Relaxed structures: amorphous Al91Mg9 oxide

A learned potential made each cell by melting and quenching, and DFT then relaxed it at 0 K.

A cell of the glass, with its volume free (Al38Mg4O61), relaxed in r2SCAN+rVV10:
103
Lattice="10.4532 0 0 0 10.4532 0 0 0 10.4532" pbc="T T T"
Al 2.531 8.11 0.016
O 6.534 9.678 0.339
Al 6.287 0.998 0.446
Al 7.611 8.305 0.421
Al 2.87 0.484 0.595
Mg 2.574 4.949 0.559
O 4.617 0.698 0.812
O 9.448 0.2 1.216
O 7.182 5.013 1.221
Al 5.609 5.997 1.202
O 2.327 6.814 1.23
O 3.257 9.218 1.354
Al 5.083 9.411 1.485
O 7.174 1.438 1.923
O 10.267 5.706 1.935
O 5.355 7.667 1.893
O 8.193 8.275 2.094
O 2.198 0.865 2.219
Al 8.933 1.567 2.217
O 1.887 3.715 2.238
Al 0.931 6.928 2.329
O 0.701 8.701 2.402
O 9.279 3.274 2.507
O 4.708 5.235 2.593
Al 7.874 4.417 2.747
Al 9.525 9.434 2.752
Al 0.302 4.3 2.853
Mg 3.614 6.813 2.868
Al 2.23 9.607 2.894
O 5.481 10.233 3.097
Al 2.548 2.343 3.174
Al 6.047 1.536 3.427
O 6.647 3.355 3.443
O 9.699 0.625 3.518
O 4.315 2.413 3.496
O 1.854 6.374 3.701
Al 7.883 7.512 3.679
Al 5.071 4.031 3.787
O 8.14 5.794 3.828
O 3.489 8.531 3.839
O 9.103 8.642 4.314
Al 5.157 9.032 4.299
O 1.519 2.287 4.623
O 0.067 4.599 4.629
O 1.753 10.078 4.563
O 6.42 7.895 4.669
Al 0.401 0.86 4.836
O 6.864 1.173 4.999
Al 1.217 6.066 5.293
O 4.953 4.55 5.436
Al 2.812 9.021 5.527
O 9.715 2.167 5.671
Al 8.972 5.395 5.686
O 10.092 6.836 5.712
Al 7.895 2.364 5.786
O 7.795 4.051 5.786
Al 0.676 3.425 5.942
O 4.554 9.431 5.905
O 2.235 7.394 6.117
Al 9.563 8.657 6.089
O 2.091 4.69 6.166
O 10.355 10.312 6.249
O 7.529 6.245 6.537
Al 6.81 7.78 6.469
Al 3.746 4.588 6.724
O 7.918 9.096 6.686
Mg 6.731 0.211 6.789
Al 6.403 4.772 6.813
O 10.07 4.453 7.137
O 6.125 2.899 7.187
Al 9.858 1.222 7.309
O 1.068 2.179 7.422
O 2.593 9.45 7.417
O 8.123 1.598 7.483
O 4.798 5.665 7.604
Al 1.669 7.923 7.672
O 10.399 8.273 7.689
O 5.715 8.034 7.786
Al 4.42 9.248 7.837
O 3.635 3.186 7.88
O 5.104 0.396 8.011
Al 5.002 2.114 8.275
Mg 1.598 0.313 8.415
Al 7.47 2.943 8.589
O 6.993 4.682 8.578
Al 2.116 2.879 8.681
O 10.173 0.598 8.898
Al 10.145 4.379 8.893
Al 5.103 6.742 9.008
Al 10.114 7.392 9.157
O 1.459 7.194 9.267
O 3.913 8.208 9.33
O 1.354 4.175 9.535
O 9.396 5.891 9.488
O 2.618 1.514 9.637
O 6.234 2.177 9.637
O 8.844 3.431 9.642
Al 7.811 5.25 9.998
O 6.771 6.893 10.128
O 9.225 8.542 10.115
O 1.51 9.684 10.216
Al 10.18 10.043 10.252
O 4.445 5.671 10.351

A cell of the glass, with its volume free (Al38Mg4O61), relaxed in r2SCAN+rVV10:
103
Lattice="10.3909 0 0 0 10.3909 0 0 0 10.3909" pbc="T T T"
Al 2.567 5.293 0.238
O 4.064 4.331 0.545
Al 7.457 6.416 0.525
O 2.782 7.071 0.497
Al 1.574 8.301 0.457
O 9.139 10.369 0.604
O 1.193 1.764 0.699
Al 0.218 3.182 0.7
O 7.222 4.553 0.737
Al 9.314 8.423 0.705
O 3.901 0.762 1.109
Mg 4.462 7.715 1.296
O 6.708 0.251 1.525
O 8.957 6.799 1.552
O 6.118 6.824 1.711
Al 2.384 1.258 1.804
O 0.505 8.817 1.783
Al 8.284 0.639 2.023
O 2.302 4.999 2.077
Al 5.194 0.418 2.257
Al 7.158 3.755 2.281
O 10.24 3.838 2.325
Al 3.833 4.02 2.257
O 8.199 2.29 2.645
O 5.51 3.294 2.598
O 4.79 9.123 2.694
O 2.918 2.523 2.897
Al 8.968 6.262 3.201
Al 0.428 9.924 3.176
O 8.947 9.928 3.21
O 2.308 0.073 3.276
Al 1.119 4.661 3.266
O 0.35 1.335 3.359
O 2.632 7.717 3.416
Mg 6.272 7.714 3.458
Al 9.673 2.71 3.624
O 7.92 4.817 3.586
O 0.24 6.107 3.843
Al 3.434 9.168 3.8
O 5.306 1.164 3.852
O 3.976 4.487 4.004
O 8.187 7.439 4.175
Al 4.815 2.869 4.303
Al 1.969 1.866 4.395
Al 1.343 7.339 4.493
O 1.044 3.488 4.622
Al 8.342 9.098 4.618
O 0.519 8.948 4.747
O 5.095 7.079 4.869
O 6.612 9.28 4.861
Al 3.939 5.813 5.041
Al 5.55 0.224 5.271
O 9.077 3.091 5.299
Al 7.718 4.249 5.289
O 3.501 2.1 5.431
O 6.148 3.422 5.418
O 4.09 9.565 5.43
O 2.368 6.43 5.608
O 0.946 1.257 5.865
O 8.87 9.998 6.054
Al 4.944 8.193 6.193
Al 0.23 10.075 6.219
Al 0.278 2.971 6.339
O 4.316 5.253 6.67
O 7.248 5.34 6.655
O 6.319 0.641 6.759
Al 5.716 4.229 6.997
Al 3.224 2.29 7.2
O 1.817 3.351 7.29
Al 7.624 9.638 7.298
Al 2.807 6.223 7.369
O 0.999 9.019 7.421
O 6.241 8.373 7.477
O 3.827 7.697 7.555
O 8.692 7.919 7.575
O 0.892 6.247 7.672
O 4.789 2.873 7.754
O 9.882 3.83 7.755
Al 7.567 6.565 7.987
Al 10.374 7.663 8.114
O 3.067 0.813 8.23
Al 6.193 1.713 8.178
O 0.125 0.806 8.363
O 6.983 3.361 8.437
Al 1.09 4.587 8.409
Al 1.58 10.31 8.557
O 7.841 0.377 8.679
O 2.803 5.28 8.839
Al 5.097 7.702 8.77
Al 8.588 3.967 8.979
O 5.999 6.217 9.043
O 8.492 5.709 9.241
O 5.49 0.904 9.503
Al 9.284 0.979 9.535
Al 3.958 0.123 9.795
O 0.146 8.013 9.828
Mg 5.662 4.334 9.915
O 4.873 8.867 10.029
O 2.301 9.677 10.029
O 9.167 2.679 10.12
O 0.919 4.494 10.185
Mg 6.729 9.836 10.158
O 7.724 8.147 10.269

A cell of the glass, with its volume free (Al38Mg3O60), relaxed in r2SCAN+rVV10:
101
Lattice="10.1259 0 0 0 10.1259 0 0 0 10.1259" pbc="T T T"
O 8.154 5.287 0.055
Al 4.561 7.027 0.13
O 8.962 8.254 0.205
O 4.806 1.532 0.358
O 2.035 1.99 0.405
Al 8.983 2.867 0.411
O 5.661 4.24 0.364
Al 6.202 2.573 0.543
O 9.532 1.074 0.554
Al 8.358 9.834 0.749
O 3.128 6.272 0.85
Al 1.637 3.609 0.91
O 6.016 6.902 0.992
Al 5.153 9.992 1.015
O 0.386 6.443 1.129
Al 6.824 5.403 1.154
Al 1.044 0.795 1.268
O 10.115 3.764 1.472
O 1.179 9.12 1.548
O 7.597 2.708 1.618
Al 9.813 7.963 1.801
O 2.679 3.899 2.247
O 3.698 10.041 2.255
O 8.753 9.389 2.448
O 6.131 0.146 2.504
Al 10.057 5.225 2.639
Al 3.031 5.693 2.63
O 7.519 5.081 2.746
Al 2.53 8.85 2.738
O 1.255 1.446 2.907
O 3.445 7.408 3.071
O 9.306 6.908 3.265
Al 7.973 3.115 3.396
Al 2.49 2.58 3.471
O 4.584 5.318 3.521
O 1.435 5.75 3.452
O 4.211 2.21 3.551
Al 4.726 0.461 3.663
O 6.504 7.823 3.739
Al 7.414 9.818 3.705
Al 7.642 6.489 3.843
O 9.507 3.936 3.948
Mg 0.047 0.295 3.995
O 8.402 1.423 4.012
Al 4.95 3.766 4.206
Al 4.842 7.231 4.2
O 1.49 9.007 4.189
O 6.553 3.185 4.409
Mg 0.787 7.16 4.636
O 4.27 9.008 4.748
O 6.017 0.576 4.99
O 2.085 3.341 5.023
O 8.517 9.473 5.135
Al 0.335 3.294 5.3
O 7.55 6.023 5.509
Al 2.61 9.108 5.705
O 2.941 0.743 5.815
O 0.19 1.525 5.817
Al 8.62 0.986 5.931
Al 6.033 2.154 5.928
O 4.66 3.315 5.923
O 4.847 6.423 5.89
O 2.17 7.322 6.083
O 9.748 7.563 6.247
Al 5.218 9.563 6.293
O 6.467 8.359 6.548
O 7.689 2.344 6.617
Al 3.1 3.492 6.703
O 9.896 4.26 6.658
Mg 9 5.895 6.735
Al 8.235 8.528 6.684
Al 6.416 6.513 6.824
Al 1.673 1.004 7.031
Al 3.509 6.589 7.057
O 1.216 9.424 7.097
O 2.51 5.084 7.204
O 3.929 8.624 7.194
O 5.609 0.869 7.383
Al 0.961 7.702 7.425
O 8.348 0.007 7.558
O 1.766 2.676 7.609
O 6.703 4.691 7.721
O 7.875 7.069 7.948
Al 8.011 3.458 7.953
Al 0.897 4.205 8.103
O 4.127 3.267 8.443
Al 6.978 0.696 8.464
O 0.187 6.318 8.508
O 2.781 0.576 8.593
O 4.685 6.256 8.565
Al 3.226 9.065 8.717
Al 5.254 4.558 8.765
O 2.19 7.624 8.834
O 9.519 3.371 8.902
O 7.249 2.351 9.214
Al 3.431 1.96 9.39
Al 8.775 6.716 9.444
O 1.735 4.582 9.633
Al 1.612 6.319 9.963
O 4.331 8.792 10.065
O 6.81 10.06 10.082

A cell of the glass, with its volume free (Al38Mg4O61), relaxed in r2SCAN+rVV10:
103
Lattice="10.3507 0 0 0 10.3507 0 0 0 10.3507" pbc="T T T"
O 2.203 6.602 0.08
Al 0.891 7.862 0.054
Al 6.15 2.334 0.231
Al 5.75 5.25 0.199
O 7.484 9.289 0.203
O 1.697 1.671 0.271
Al 8.617 5.771 0.318
Al 3.573 1.271 0.473
O 7.018 6.47 0.576
O 9.825 7.002 0.593
O 5.467 0.581 0.655
O 1.178 4.483 0.896
Al 0.316 0.525 1.179
O 3.151 9.546 1.172
O 4.506 5.419 1.394
O 0.671 9.009 1.396
Al 2.686 5.424 1.564
O 8.821 4.589 1.672
O 6.42 2.851 1.995
Mg 7.75 10.031 1.994
O 9.158 0.977 2.107
O 3.746 1.732 2.217
Al 7.068 7.161 2.244
Al 0.137 4.555 2.343
Mg 4.751 9.661 2.363
Al 10.083 7.76 2.505
O 5.528 7.897 2.548
O 1.358 0.765 2.655
O 8.392 8.203 2.651
Al 2.02 9.479 2.743
Al 7.469 4.076 2.796
O 2.913 6.79 2.756
O 2.728 4.138 2.878
Al 4.708 6.352 2.947
Al 5.278 2.007 3.045
Al 2.175 2.356 3.084
O 0.412 3.021 3.078
O 6.693 5.635 3.073
O 0.301 6.131 3.082
O 6.222 0.439 3.326
Al 9.532 1.888 3.594
O 0.904 8.416 3.71
O 3.437 9.714 3.767
O 8.311 3.192 4.108
Al 1.797 6.886 4.168
O 4.869 2.942 4.42
O 4.455 5.646 4.528
Al 3.242 4.196 4.671
O 2.442 2.556 4.851
O 9.997 0.934 4.993
Al 6.564 10.303 5.006
O 1.783 5.335 5.158
Al 3.768 9.063 5.315
O 2.681 7.716 5.489
O 8.01 9.417 5.459
O 5.472 9.084 5.562
Mg 0.978 2.049 5.901
Al 8.389 3.882 5.909
O 6.623 4.247 5.886
Al 5.421 5.496 5.968
Al 9.603 9.884 5.976
O 6.518 1.374 6.067
Al 5.416 2.837 6.072
O 10.179 3.52 6.128
Al 0.418 5.125 6.189
O 9.013 5.683 6.203
O 0.361 8.746 6.593
O 4.224 4.345 6.668
Mg 6.962 8.397 6.807
O 3.1 9.751 6.812
O 5.873 6.808 7.036
Al 1.961 8.314 7.084
O 8.023 2.945 7.416
O 4.389 2.123 7.453
O 9.089 0.416 7.599
Al 7.416 1.251 7.645
Al 3.17 0.875 7.705
O 1.48 1.416 7.702
O 0.649 6.058 7.774
Al 9.211 6.406 7.813
O 3.084 6.987 7.862
O 8.521 7.94 8.205
O 6.768 9.932 8.18
Al 4.745 6.929 8.342
Al 4.075 3.686 8.44
Al 0.027 1.16 8.64
Al 2.106 5.868 8.782
O 2.341 4.102 8.854
O 8.794 5.182 9.037
O 1.665 8.691 9.049
Al 8.275 3.401 9.089
O 4.79 5.324 9.076
Al 8.507 9.487 9.098
O 3.635 0.291 9.28
O 7.386 1.724 9.427
O 9.99 2.771 9.366
O 4.847 8.306 9.485
Al 3.227 9.023 9.844
Al 5.974 9.725 9.763
O 9.926 0.017 9.906
O 4.448 2.77 10.035
Al 1.224 3.263 9.996
O 6.872 3.969 10.13

A cell of the glass, with its volume free (Al38Mg3O60), relaxed in r2SCAN+rVV10:
101
Lattice="10.145 0 0 0 10.145 0 0 0 10.145" pbc="T T T"
Al 8.668 8.661 0.14
Al 8.711 5.571 0.226
Al 2.62 5.975 0.456
O 6.273 0.967 0.584
O 1.842 4.354 0.728
O 4.407 5.771 0.669
O 7.045 5.89 0.725
O 9.602 9.936 0.755
Al 3.028 3.032 0.931
O 7.179 8.465 1.108
Al 5.857 4.556 1.203
O 9.111 2.278 1.321
Al 5.554 9.472 1.307
Al 2.5 0.236 1.426
Al 0.349 3.497 1.611
O 4.56 3.386 1.746
O 9.528 5.076 1.655
Al 7.351 1.843 1.789
O 1.881 1.995 1.847
O 2.492 7.051 1.832
O 4.141 0.236 2.167
Al 6.848 7.002 2.224
O 7.077 3.523 2.291
O 1.495 9.447 2.525
Al 4.097 6.524 2.56
O 5.34 8.01 2.656
O 5.696 5.584 2.801
O 6.47 0.99 3.12
O 8.319 6.993 3.245
O 0.619 3.878 3.293
Al 1.857 7.899 3.342
Al 9.681 5.532 3.37
Al 4.665 3.923 3.486
O 3.336 5.05 3.468
Al 0.402 10.134 3.672
Al 4.722 0.997 3.771
O 3.662 2.425 3.949
O 8.872 9.819 3.891
Al 1.887 2.849 3.963
Al 7.523 3.646 3.995
O 0.883 6.49 3.972
O 3.394 7.427 4.099
O 0.919 1.449 4.53
O 8.382 2.228 4.547
Al 4.946 8.324 4.484
Al 8.197 8.271 4.469
Al 7.342 0.672 4.72
O 5.935 3.83 4.724
O 8.622 4.871 4.68
Al 2.254 5.635 4.728
O 6.631 9.036 4.712
O 1.142 8.956 4.877
O 4.109 9.884 4.953
O 2.022 3.963 5.377
O 5.74 1.457 5.51
O 5.406 7.038 5.7
Mg 2.35 0.22 5.831
Al 9.682 1.643 5.878
O 8.83 8.001 6.071
O 8.255 0.624 6.307
Al 5.802 3.103 6.383
Al 8.851 4.568 6.395
O 2.596 6.286 6.356
Al 0.176 8.955 6.396
Al 4.298 6.094 6.746
Al 4.751 0.542 6.832
O 3.186 1.836 6.827
O 9.836 3.132 6.816
O 0.621 0.466 6.855
Al 2.856 3.558 6.865
O 4.479 4.317 6.874
O 7.32 3.865 7.055
Al 6.125 7.816 7.153
O 9.788 5.715 7.331
O 6.079 9.542 7.374
O 3.406 9.642 7.579
Al 1.412 6.307 7.728
O 0.628 7.911 7.667
Al 7.56 0.271 7.857
O 5.737 1.863 7.911
Al 8.967 7.358 7.913
O 1.837 4.42 8.071
O 7.234 6.827 8.054
O 4.666 7.171 8.063
Al 0.343 3.572 8.417
Mg 2.243 0.954 8.538
O 8.444 9.09 8.576
Al 7.574 3.255 8.702
O 8.213 1.608 8.89
Al 3.368 8.532 9.036
O 2.377 6.891 9.15
O 0.753 2.119 9.307
O 9.002 4.179 9.296
Al 5.326 2.033 9.641
O 3.6 2.13 9.707
Mg 5.76 6.938 9.67
O 6.26 3.56 9.837
O 9.309 7.069 9.785
O 2.367 9.753 9.97
Al 9.559 1.265 10.055
O 4.792 8.631 10.115
